Relaxed surfaces of LiV3Te4 (P63/mmc)

Miller indices refer to the conventional cell with roughly a = 8.2 Å, c = 6.2 Å. A slab's termination, or an adsorbate's site, needn't be the most stable one. Unless it was free, the lattice is the bulk crystal's, which may come from another functional.

A (11-20) slab (6 Li, 24 Te and 18 V atoms, net moment 1.2 μB), relaxed in r2SCAN+rVV10:
48
Lattice="6.031 0 0 0 14.3585 0 0 0 26.9949" pbc="T T F"
Te 4.715 6.374 7.051
Te 1.601 8.029 7.053
V 1.416 9.59 9.044
V 4.461 4.77 9.055
Te 1.66 4.731 9.181
V 3.154 7.188 9.21
Te 4.669 9.627 9.195
Te 4.676 2.218 9.29
V 0.145 7.158 9.305
Te 1.655 12.135 9.285
Li 3.159 0.014 9.683
Li 0.144 14.345 9.682
V 0.141 3.577 11.367
V 3.161 3.576 11.373
Te 4.675 6.005 11.387
Te 1.686 8.351 11.377
V 0.15 10.782 11.384
V 3.158 10.781 11.363
Te 1.644 1.242 11.508
Te 4.661 13.115 11.508
V 0.138 -0.001 13.497
V 3.154 0.003 13.497
Te 4.668 2.417 13.497
Te 1.636 4.763 13.497
Li 3.185 7.141 13.497
Li 0.173 7.224 13.497
Te 4.658 9.595 13.497
Te 1.655 11.942 13.497
Te 1.644 1.242 15.487
Te 4.661 13.115 15.487
V 0.141 3.577 15.627
V 3.161 3.576 15.621
Te 4.675 6.005 15.608
Te 1.686 8.351 15.618
V 0.15 10.782 15.611
V 3.158 10.781 15.632
Li 3.159 0.014 17.312
Li 0.144 14.345 17.313
Te 4.676 2.218 17.704
V 0.145 7.158 17.689
Te 1.655 12.135 17.71
Te 1.66 4.731 17.813
V 3.154 7.188 17.785
Te 4.669 9.627 17.8
V 4.461 4.77 17.94
V 1.416 9.59 17.951
Te 4.715 6.374 19.944
Te 1.601 8.029 19.941

A (11-20) slab (6 Li, 24 Te and 18 V atoms, net moment 1.9 μB), relaxed in r2SCAN+rVV10 with the first 16 atoms held:
48
Lattice="6.031 0 0 0 14.3585 0 0 0 24.9585" pbc="T T F"
Te 4.523 5.962 11.425
Te 1.508 8.397 11.425
Te 1.508 1.217 11.497
V 0 3.59 11.461
V 3.016 3.59 11.461
V 0 10.769 11.461
V 3.016 10.769 11.461
Te 4.523 13.141 11.497
V 0 0 13.534
V 3.016 0 13.534
Te 4.523 2.393 13.534
Te 1.508 4.744 13.534
Li 0 7.179 13.534
Li 3.016 7.179 13.534
Te 4.523 9.614 13.534
Te 1.508 11.965 13.534
Te 1.236 1.883 6.369
Te 4.795 12.476 6.369
Te 4.565 5.891 7.168
Te 1.466 8.468 7.168
V 2.985 3.622 7.467
V 3.046 10.736 7.467
V 5.929 3.655 7.746
V 0.102 10.704 7.746
Li 3.016 0 7.771
V 0 7.179 9.307
V 3.016 7.179 9.31
Li 0 0 9.443
Te 4.406 2.249 9.382
Te 1.625 12.11 9.382
Te 1.543 4.835 9.46
Te 4.488 9.523 9.46
Te 1.489 1.204 15.546
Te 4.459 5.869 15.482
Te 1.572 8.49 15.482
Te 4.542 13.154 15.546
V 2.991 3.519 15.693
V 0.023 3.585 15.691
V 3.04 10.839 15.693
V 6.009 10.773 15.691
V 0 7.179 17.148
V 3.016 7.179 17.362
Li 0 0 17.492
Li 3.016 0 17.455
Te 4.505 2.422 17.694
Te 1.526 11.936 17.694
Te 1.441 4.971 17.802
Te 4.59 9.388 17.802

A (10-10) slab (4 Li, 16 Te and 12 V atoms), relaxed in r2SCAN+rVV10:
32
Lattice="6.031 0 0 0 8.2899 0 0 0 28.9185" pbc="T T F"
Li 3.268 0 7.504
Te 1.545 1.839 8.417
Te 1.545 6.451 8.417
V 1.45 4.145 9.472
Te 4.62 4.145 9.518
Te 4.663 0 9.697
V 0.091 2.062 10.834
V 3.125 2.059 10.813
V 0.091 6.228 10.834
V 3.125 6.231 10.813
Te 1.619 0 12.056
Te 1.635 4.145 12.093
Te 4.619 2.038 13.221
Te 4.619 6.252 13.221
Li 0.11 4.145 14.432
V 0.101 0 14.459
V 3.117 0 14.464
Li 3.126 4.145 14.491
Te 1.604 2.037 15.702
Te 1.604 6.253 15.702
Te 4.65 4.145 16.83
Te 4.634 0 16.867
V 0.11 2.059 18.11
V 3.107 2.062 18.089
V 0.11 6.231 18.11
V 3.107 6.228 18.089
Te 1.648 0 19.226
Te 1.604 4.145 19.405
V 4.465 4.145 19.45
Te 4.56 1.839 20.506
Te 4.56 6.45 20.506
Li 0.252 0 21.419

A (30-31) slab (10 Li, 40 Te and 30 V atoms, net moment 0.6 μB), relaxed in r2SCAN+rVV10 with the first 33 atoms held:
80
Lattice="8.2899 0 0 4.145 19.4653 0 0 0 26.7941" pbc="T T F"
Te 4.145 3.322 11.173
Te 8.29 3.306 11.211
Te 2.109 6.558 11.192
Te 6.181 6.558 11.192
V 2.072 1.479 11.729
V 6.217 1.479 11.729
V 4.145 11.212 11.729
Li 8.29 11.212 11.729
Te 8.29 19.117 12.246
Te 6.181 15.865 12.265
Te 10.398 15.865 12.265
Te 4.145 19.102 12.285
V 2.072 4.282 12.841
V 6.217 4.282 12.841
V 4.145 14.015 12.841
Li 8.29 14.015 12.841
Te 4.145 8.928 13.397
Te 8.29 8.912 13.436
Te 6.181 12.164 13.416
Te 10.398 12.164 13.416
V 2.072 7.085 13.953
V 6.217 7.085 13.953
V 4.145 16.817 13.953
Li 8.29 16.817 13.953
Te 2.036 2.005 14.49
Te 6.254 2.005 14.49
Te 8.29 5.242 14.509
Te 4.145 5.257 14.47
Li 4.145 0.155 15.065
V 8.29 0.155 15.065
V 6.217 9.888 15.065
V 10.362 9.888 15.065
Te 4.145 14.533 15.621
Li 4.145 19.1 7.44
Te 2.247 4.814 7.757
Te 6.042 4.814 7.757
V 4.145 2.952 8.436
Li 8.29 3.219 8.373
Te 1.865 1.08 8.817
Te 6.425 1.08 8.817
Te 4.145 16.899 8.863
Te 8.29 17.259 8.877
Li 8.29 5.627 9.449
V 4.145 5.494 9.537
Te 8.29 13.507 9.699
V 6.265 15.258 9.691
V 10.315 15.258 9.691
V 4.145 0.409 9.755
Te 2.224 10.106 9.999
Te 6.066 10.106 9.999
Te 4.145 13.467 10.07
V 6.14 18.133 10.551
V 10.44 18.133 10.551
V 4.145 8.541 10.743
Li 8.29 8.464 10.719
Te 8.29 14.505 15.74
Te 6.159 17.861 15.737
Te 10.42 17.861 15.737
V 8.29 2.99 16.059
V 6.237 12.578 16.065
V 10.343 12.578 16.065
Li 4.145 2.967 16.4
Te 1.981 7.555 16.67
Te 6.309 7.555 16.67
Te 4.145 10.899 16.754
Te 8.29 10.862 16.801
V 1.586 0.922 17.08
V 6.704 0.922 17.08
V 8.29 5.661 17.153
Li 4.145 5.729 17.252
V 6.231 15.582 17.315
V 10.348 15.582 17.315
Te 1.881 3.702 17.906
Te 6.408 3.702 17.906
Te 4.145 0.562 18.329
V 6.301 18.006 18.519
V 10.278 18.006 18.519
Te 4.145 16.167 19.044
Te 8.29 16.132 19.138
Te 8.29 0.268 19.152
